Relaxed crystal structures

TaRe6B3 (P63mc), relaxed in r2SCAN:
{"group": "P6_3mc", "cell": {"a": 7.649, "c": 4.815}, "sites": [["Re", "6c", 0.4541, 0.5459, 0.318], ["Re", "6c", 0.1224, 0.8776, 0.0107], ["Ta", "2b", "1/3", "2/3", 0.8545], ["B", "6c", 0.1854, 0.8146, 0.5884]]}

Ta4VN5 (P-6m2), relaxed in r2SCAN:
{"group": "P-6m2", "cell": {"a": 2.907, "c": 14.167}, "sites": [["V", "1a", 0, 0, 0], ["Ta", "2g", 0, 0, 0.1933], ["Ta", "2g", 0, 0, 0.3978], ["N", "2h", "1/3", "2/3", 0.0923], ["N", "2h", "1/3", "2/3", 0.2959], ["N", "1d", "1/3", "2/3", 0.5]]}

VRe6B3 (P63mc), relaxed in r2SCAN:
{"group": "P6_3mc", "cell": {"a": 7.473, "c": 4.851}, "sites": [["Re", "6c", 0.4552, 0.5448, 0.318], ["Re", "6c", 0.1237, 0.8763, 0.0195], ["V", "2b", "1/3", "2/3", 0.8697], ["B", "6c", 0.191, 0.809, 0.6104]]}

Re3B (Cmcm), no spin, relaxed in r2SCAN:
{"group": "Cmcm", "cell": {"a": 2.899, "b": 9.34, "c": 7.275}, "sites": [["Re", "8f", 0, 0.1336, 0.0646], ["Re", "4c", 0, 0.4246, 0.25], ["B", "4c", 0, 0.7461, 0.25]]}

VRe5B2 (Amm2), relaxed in r2SCAN:
{"group": "Amm2", "cell": {"a": 7.157, "b": 2.943, "c": 9.217}, "sites": [["Re", "4c", 0.1885, 0, 0.1336], ["Re", "4c", 0.3006, 0, 0.8609], ["V", "2a", 0, 0, 0.4285], ["Re", "2b", 0.5, 0, 0.57], ["B", "2a", 0, 0, 0.7462], ["B", "2b", 0.5, 0, 0.2588]]}

VRe3B2 (Fmm2), relaxed in r2SCAN:
{"group": "Fmm2", "cell": {"a": 7.723, "b": 4.56, "c": 7.635}, "sites": [["V", "4a", 0, 0, 0.168], ["Re", "4a", 0, 0, 0.8327], ["Re", "8d", 0.3326, 0, 0.0021], ["B", "8b", 0.25, 0.25, 0.2504]]}

VRe5B3 (Fmm2), relaxed in r2SCAN:
{"group": "Fmm2", "cell": {"a": 7.749, "b": 13.69, "c": 7.666}, "sites": [["Re", "4a", 0, 0, 0.168], ["Re", "4a", 0, 0, 0.8273], ["Re", "8d", 0.3342, 0, -0.0007], ["V", "8c", 0, 0.3325, 0.1662], ["Re", "8c", 0, 0.3306, 0.8345], ["Re", "16e", 0.3335, 0.3334, 0.0012], ["B", "8b", 0.25, 0.25, 0.2497], ["B", "16e", 0.2517, 0.0863, 0.2492]]}

VRe5B3 (C222), no spin, relaxed in r2SCAN:
{"group": "C222", "cell": {"a": 4.519, "b": 7.79, "c": 11.547}, "sites": [["Re", "4j", 0, 0.5, 0.112], ["V", "4k", 0.25, 0.25, 0.2241], ["Re", "4k", 0.25, 0.25, 0.443], ["Re", "4g", 0, 0.1691, 0], ["Re", "8l", 0.2509, 0.9153, 0.3314], ["B", "2d", 0, 0, 0.5], ["B", "2c", 0.5, 0, 0.5], ["B", "4i", 0, 0, 0.1674], ["B", "4k", 0.25, 0.25, 0.8325]]}

VRe5B3 (C222), relaxed in r2SCAN:
{"group": "C222", "cell": {"a": 4.519, "b": 7.79, "c": 11.547}, "sites": [["Re", "4j", 0, 0.5, 0.112], ["V", "4k", 0.25, 0.25, 0.2241], ["Re", "4k", 0.25, 0.25, 0.443], ["Re", "4g", 0, 0.1691, 0], ["Re", "8l", 0.2509, 0.9153, 0.3314], ["B", "2d", 0, 0, 0.5], ["B", "2c", 0.5, 0, 0.5], ["B", "4i", 0, 0, 0.1674], ["B", "4k", 0.25, 0.25, 0.8325]]}

VRe5B3 (C2), no spin, relaxed in r2SCAN:
{"group": "C2", "cell": {"a": 4.496, "b": 7.765, "c": 11.642, "beta": 90}, "sites": [["Re", "4c", -0.0012, 0.5, 0.1111], ["Re", "4c", 0.2461, 0.2486, 0.2242], ["Re", "4c", 0.25, 0.252, 0.4442], ["Re", "2a", 0, 0.1687, 0], ["Re", "2a", 0, 0.8308, 0], ["V", "4c", 0.2524, 0.9162, 0.3354], ["Re", "4c", 0.7482, 0.0835, 0.3334], ["B", "2b", 0, -0.0005, 0.5], ["B", "2b", 0, 0.5002, 0.5], ["B", "4c", 0.0056, -0.0053, 0.1694], ["B", "4c", 0.256, 0.2559, 0.8302]]}

VRe5B3 (P2), no spin, relaxed in r2SCAN:
{"group": "P2", "cell": {"a": 4.499, "b": 11.553, "c": 4.509, "beta": 119.88}, "sites": [["Re", "1b", 0, 0.112, 0.5], ["Re", "1b", 0, 0.8887, 0.5], ["V", "1d", 0.5, 0.2241, 0.5], ["Re", "1d", 0.5, 0.4438, 0.5], ["V", "1c", 0.5, 0.5549, 0], ["Re", "1c", 0.5, 0.7736, 0], ["Re", "2e", 0.3379, 0.0006, 0.1692], ["Re", "2e", 0.8308, 0.3318, 0.1665], ["Re", "2e", 0.1656, 0.6624, 0.3353], ["B", "1a", 0, 0.1675, 0], ["B", "1a", 0, 0.4981, 0], ["B", "1a", 0, 0.8312, 0], ["B", "1b", 0, 0.498, 0.5], ["B", "1c", 0.5, 0.1678, 0], ["B", "1d", 0.5, 0.8302, 0.5]]}

VRe4B3 (I4/mcm), relaxed in r2SCAN:
{"group": "I4/mcm", "cell": {"a": 5.564, "c": 11.228}, "sites": [["V", "4c", 0, 0, 0], ["Re", "16l", 0.174, 0.674, 0.1453], ["B", "4a", 0, 0, 0.25], ["B", "8h", 0.6204, 0.1204, 0]]}
